Relaxed structures: Fm-3m SrO(100) on F-43m InAs(110)

6 cells of SrO(100) on 3 of InAs(110), with [011] along [1-1-2]; the film is strained by +2.4% and −3.5% in the plane and +0.4% along its normal. The learned potential PET-MAD placed the film on the substrate, for up to three pairs of terminations. DFT then relaxed up to 6 Å on each side of the interface, with the rest of the substrate held and the rest of the film rigid, and the same atoms of each slab alone.

The interface (33 As, 33 In, 42 O and 42 Sr atoms), relaxed in r2SCAN+rVV10:
150
Lattice="4.3047 6.0877 0 -8.6093 6.0877 0 0 0 53.76" pbc="T T F"
As -2.147 1.722 6.854
As -6.452 7.81 6.854
As -2.147 7.81 6.854
In 0.003 0.433 7.586
In -4.302 6.521 7.586
In 0.003 6.521 7.586
In -2.143 3.034 9.165
In -6.447 9.122 9.165
In -2.143 9.122 9.165
As -4.296 4.554 9.288
As 0.009 4.554 9.288
As -4.296 10.642 9.288
In 0.003 0.021 11.44
As -2.148 1.553 11.381
In -4.301 6.109 11.44
In 0.003 6.109 11.44
As -6.453 7.641 11.381
As -2.148 7.641 11.381
In -2.152 3.044 13.557
In 2.152 3.044 13.557
As -4.305 4.566 13.557
As 0 4.566 13.557
In -2.152 9.132 13.557
As -4.305 10.653 13.557
In 0 0 15.71
As -2.152 1.522 15.71
In -4.305 6.088 15.71
In 0 6.088 15.71
As -6.457 7.61 15.71
As -2.152 7.61 15.71
In -2.152 3.044 17.862
In 2.152 3.044 17.862
As -4.305 4.566 17.862
As 0 4.566 17.862
In -2.152 9.132 17.862
As -4.305 10.653 17.862
In 0 0 20.014
As -2.152 1.522 20.014
In -4.305 6.088 20.014
In 0 6.088 20.014
As -6.457 7.61 20.014
As -2.152 7.61 20.014
In -2.152 3.044 22.166
In 2.152 3.044 22.166
As -4.305 4.566 22.166
As 0 4.566 22.166
In -2.152 9.132 22.166
As -4.305 10.653 22.166
In 0.001 0.016 24.272
As -2.142 1.551 24.318
As -2.156 7.538 24.256
As -6.458 7.618 24.304
In -4.337 6.049 24.363
In 0.032 6.064 24.368
In -2.115 3.153 26.409
As -4.252 10.54 26.353
In 2.136 3.042 26.457
As -4.363 4.516 26.54
In -2.12 8.924 26.464
As 0.045 4.661 26.627
In -0.02 0.372 27.956
As -2.064 1.802 28.634
In -4.417 6.085 28.678
In 0.06 6.428 28.71
As -6.512 7.758 28.684
As -2.258 7.765 28.779
O -4.588 5.358 30.768
O 0.274 6.176 30.942
Sr 0.006 8.894 31.236
Sr 0.685 3.617 31.272
Sr -2.149 5.817 31.438
Sr -2.896 10.895 31.365
Sr 2.877 6.807 31.489
Sr -4.964 7.981 31.46
O -5.355 10.409 31.581
O -1.839 3.348 31.664
O -7.606 7.254 31.692
O -2.482 8.42 31.746
Sr -1.785 3.269 34.03
O 0.733 3.833 34.005
O -2.162 5.819 34.015
Sr 0.342 6.31 34.045
O 2.797 6.8 34.041
O -5.019 7.797 34.017
O 0.017 8.867 33.976
Sr -5.378 10.38 34.028
O -2.805 10.92 34.032
Sr -4.655 5.304 34.093
Sr -7.534 7.343 34.054
Sr -2.485 8.383 34.069
O -1.791 3.28 36.615
Sr 0.72 3.788 36.615
O -4.661 5.31 36.615
Sr -2.15 5.817 36.615
O 0.361 6.324 36.615
Sr 2.872 6.832 36.615
O -7.531 7.339 36.615
Sr -5.02 7.846 36.615
O -2.509 8.354 36.615
Sr 0.002 8.861 36.615
O -5.379 10.383 36.615
Sr -2.868 10.89 36.615
Sr -1.791 3.28 39.2
O 0.72 3.788 39.2
Sr -4.661 5.31 39.2
O -2.15 5.817 39.2
Sr 0.361 6.324 39.2
O 2.872 6.832 39.2
Sr -7.531 7.339 39.2
O -5.02 7.846 39.2
Sr -2.509 8.354 39.2
O 0.002 8.861 39.2
Sr -5.379 10.383 39.2
O -2.868 10.89 39.2
O -1.791 3.28 41.784
Sr 0.72 3.788 41.784
O -4.661 5.31 41.784
Sr -2.15 5.817 41.784
O 0.361 6.324 41.784
Sr 2.872 6.832 41.784
O -7.531 7.339 41.784
Sr -5.02 7.846 41.784
O -2.509 8.354 41.784
Sr 0.002 8.861 41.784
O -5.379 10.383 41.784
Sr -2.868 10.89 41.784
Sr -1.791 3.281 44.368
O 0.718 3.787 44.367
Sr -4.66 5.311 44.368
O -2.152 5.816 44.367
Sr 0.362 6.325 44.368
O 2.87 6.83 44.367
Sr -7.53 7.34 44.368
O -5.022 7.845 44.367
Sr -2.508 8.354 44.368
O 0 8.86 44.367
Sr -5.378 10.384 44.368
O -2.869 10.889 44.367
O -1.792 3.274 46.851
Sr 0.719 3.787 46.924
O -4.661 5.303 46.851
Sr -2.151 5.816 46.924
O 0.361 6.318 46.851
Sr 2.871 6.831 46.924
O -7.531 7.332 46.851
Sr -5.021 7.845 46.924
O -2.509 8.347 46.851
Sr 0.002 8.86 46.924
O -5.379 10.376 46.851
Sr -2.868 10.889 46.924

The strained slab of Fm-3m SrO(100) alone (42 O and 42 Sr atoms), relaxed in r2SCAN+rVV10:
84
Lattice="4.3047 6.0877 0 -8.6093 6.0877 0 0 0 28.8" pbc="T T F"
Sr 0.726 3.787 6.692
Sr -2.144 5.816 6.692
Sr 2.879 6.831 6.692
Sr -5.013 7.846 6.692
Sr 0.009 8.86 6.692
Sr -2.861 10.889 6.692
O -1.785 3.278 6.752
O -4.654 5.307 6.752
O 0.368 6.322 6.752
O -7.524 7.336 6.752
O -2.502 8.351 6.752
O -5.372 10.38 6.752
Sr -1.785 3.28 9.242
O 0.726 3.787 9.216
Sr -4.655 5.309 9.242
O -2.144 5.816 9.216
Sr 0.368 6.324 9.242
O 2.878 6.831 9.216
Sr -7.524 7.339 9.242
O -5.013 7.846 9.216
Sr -2.502 8.353 9.242
O 0.009 8.86 9.216
Sr -5.372 10.382 9.242
O -2.861 10.889 9.216
O -1.784 3.281 11.816
Sr 0.727 3.788 11.816
O -4.654 5.31 11.816
Sr -2.143 5.817 11.816
O 0.368 6.324 11.816
Sr 2.879 6.832 11.816
O -7.524 7.339 11.816
Sr -5.013 7.846 11.816
O -2.502 8.354 11.816
Sr 0.009 8.861 11.816
O -5.372 10.383 11.816
Sr -2.861 10.89 11.816
Sr -1.784 3.281 14.4
O 0.727 3.788 14.4
Sr -4.654 5.31 14.4
O -2.143 5.817 14.4
Sr 0.368 6.324 14.4
O 2.879 6.832 14.4
Sr -7.524 7.339 14.4
O -5.013 7.846 14.4
Sr -2.502 8.354 14.4
O 0.009 8.861 14.4
Sr -5.372 10.383 14.4
O -2.861 10.89 14.4
O -1.784 3.281 16.985
Sr 0.727 3.788 16.985
O -4.654 5.31 16.985
Sr -2.143 5.817 16.985
O 0.368 6.324 16.985
Sr 2.879 6.832 16.985
O -7.524 7.339 16.985
Sr -5.013 7.846 16.985
O -2.502 8.354 16.985
Sr 0.009 8.861 16.985
O -5.372 10.383 16.985
Sr -2.861 10.89 16.985
Sr -1.784 3.282 19.569
O 0.725 3.787 19.567
Sr -4.653 5.311 19.569
O -2.145 5.816 19.567
Sr 0.369 6.325 19.569
O 2.877 6.831 19.567
Sr -7.523 7.34 19.569
O -5.015 7.845 19.567
Sr -2.501 8.355 19.569
O 0.007 8.86 19.567
Sr -5.371 10.384 19.569
O -2.862 10.889 19.567
O -1.785 3.274 22.051
Sr 0.726 3.787 22.124
O -4.654 5.303 22.051
Sr -2.144 5.816 22.124
O 0.368 6.318 22.051
Sr 2.878 6.831 22.124
O -7.524 7.332 22.051
Sr -5.013 7.846 22.124
O -2.502 8.347 22.051
Sr 0.009 8.86 22.124
O -5.372 10.376 22.051
Sr -2.861 10.889 22.124
